Relaxed surfaces of AlGa2As3 (P3m1)

Miller indices refer to the conventional cell with roughly a = 4.0 Å, c = 9.8 Å. A slab's termination, or an adsorbate's site, needn't be the most stable one. Unless it was free, the lattice is the bulk crystal's, which may come from another functional.

A (01-14) slab (6 Al, 18 As and 12 Ga atoms), relaxed in r2SCAN with the first 12 atoms held:
36
Lattice="4.0115 0 0 0 17.0124 0 0 0 23.9689" pbc="T T F"
As 0 1.415 10.982
Ga 2.006 2.835 10.978
As 0 7.087 10.981
Ga 2.006 8.503 10.983
As 0 12.759 10.979
Al 2.006 14.171 10.986
As 2.006 4.253 12.986
Ga 0 5.673 12.982
As 2.006 9.924 12.985
Ga 0 11.341 12.987
As 2.006 15.597 12.983
Al 0 17.009 12.991
As 0 1.266 6.754
As 0 6.929 6.756
As 0 12.606 6.772
Ga 2.006 2.452 7.417
Al 2.006 8.098 7.422
Ga 2.006 13.784 7.438
Ga 0 0.049 8.906
Ga 0 5.712 8.907
Al 0 11.373 8.915
As 2.006 4.288 8.989
As 2.006 9.952 8.977
As 2.006 15.632 8.994
As 0 1.456 14.977
As 0 7.13 14.979
Ga 2.006 8.553 15.046
As 0 12.794 14.982
Al 2.006 2.88 15.068
Ga 2.006 14.22 15.056
Al 0 5.28 16.53
Ga 0 10.954 16.547
Ga 0 16.623 16.546
As 2.006 4.12 17.194
As 2.006 9.764 17.203
As 2.006 15.438 17.213

A (11-20) slab (6 Al, 18 As and 12 Ga atoms), relaxed in r2SCAN:
36
Lattice="6.9481 0 0 0 9.8143 0 0 0 23.9687" pbc="T T F"
As 6.892 2.502 6.74
As 2.257 5.771 6.738
As 4.58 9.028 6.737
Al 6.684 0.188 7.436
Ga 2.062 3.455 7.424
Ga 4.377 6.719 7.43
Ga 5.878 3.208 8.881
Ga 1.246 6.477 8.882
Al 3.57 9.746 8.865
As 3.559 2.391 9.001
As 5.878 5.661 9.004
As 1.248 8.939 8.997
As 0.063 2.403 10.944
As 2.38 5.681 10.943
As 4.697 8.956 10.935
Ga 2.386 3.223 11.023
Ga 4.704 6.491 11.02
Al 0.078 9.752 11.021
Ga 5.86 3.223 12.946
Ga 1.23 6.491 12.948
Al 3.552 9.752 12.948
As 3.537 2.403 13.025
As 5.854 5.681 13.025
As 1.223 8.956 13.034
As 0.085 2.391 14.968
As 2.404 5.661 14.965
As 4.722 8.939 14.971
Ga 2.404 3.208 15.087
Ga 4.72 6.477 15.086
Al 0.096 9.746 15.104
Al 3.21 0.188 16.533
Ga 5.536 3.455 16.545
Ga 0.903 6.719 16.538
As 3.418 2.502 17.229
As 5.731 5.771 17.23
As 1.106 9.028 17.231

A (01-13) slab (5 Al, 15 As and 10 Ga atoms), relaxed in r2SCAN with the first 10 atoms held:
30
Lattice="4.0115 0 0 -2.0057 14.3157 0 0 0 25.2568" pbc="T T F"
As 0 1.128 10.936
Al 2.006 2.525 11.142
As 0 6.74 11.733
Ga 2.006 8.147 11.928
As 0 12.356 12.526
Ga 2.006 13.758 12.726
As 2.006 3.657 13.318
Al 0 5.054 13.523
As 2.006 9.269 14.115
Ga 0 10.676 14.31
As 0 1.522 6.823
As 0 7.211 7.548
Ga 2.006 2.563 7.611
Ga 2.006 8.278 8.397
As 0 12.824 8.355
Al 2.006 14.176 8.706
As 2.006 4.246 9.387
Ga 0 5.661 9.46
As 2.006 9.884 10.209
Ga 0 11.325 10.199
As 0 0.694 14.908
Ga 2.006 2.104 15.224
As 0 6.226 15.708
Al 2.006 7.616 15.963
Ga 2.006 13.121 16.307
As 0 11.833 16.625
Ga 0 4.224 17.055
As 2.006 2.953 17.548
Al 0 9.72 17.82
As 2.006 8.51 18.291

A (11-22) slab (6 Al, 18 As and 12 Ga atoms), relaxed in r2SCAN with the first 14 atoms held:
36
Lattice="6.9481 0 0 0 10.6024 0 0 0 24.7705" pbc="T T F"
Ga 2.316 10.599 10.374
As 1.158 6.054 10.683
Al 3.474 6.802 10.989
As 2.316 2.264 11.301
Ga 4.632 3.02 11.61
As 3.474 9.079 11.919
Ga 5.79 9.84 12.231
As 4.632 5.295 12.54
Al 0 6.044 12.846
As 5.79 1.506 13.158
Ga 1.158 2.261 13.466
As 0 8.32 13.776
Ga 2.316 9.081 14.087
As 1.158 4.537 14.397
As 1.387 6.839 6.94
As 2.024 4.422 7.332
Al 3.163 8.221 7.83
As 3.209 0.051 8.004
Ga 4.205 4.548 8.306
Ga 5.375 0.599 8.864
As 4.796 6.812 8.865
Al 0.185 7.48 9.019
As 5.762 2.978 9.35
Ga 1.216 3.834 9.661
As 0.019 9.771 9.989
Al 3.518 5.173 14.775
As 2.391 0.79 14.98
Ga 4.751 1.565 15.428
As 3.486 7.503 15.574
Ga 5.727 8.392 16.054
Al 6.573 4.912 16.254
As 4.498 3.753 16.492
Ga 0.993 10.449 16.732
As 5.607 0.021 17.112
Ga 1.696 8.089 17.099
As 6.739 6.803 17.721
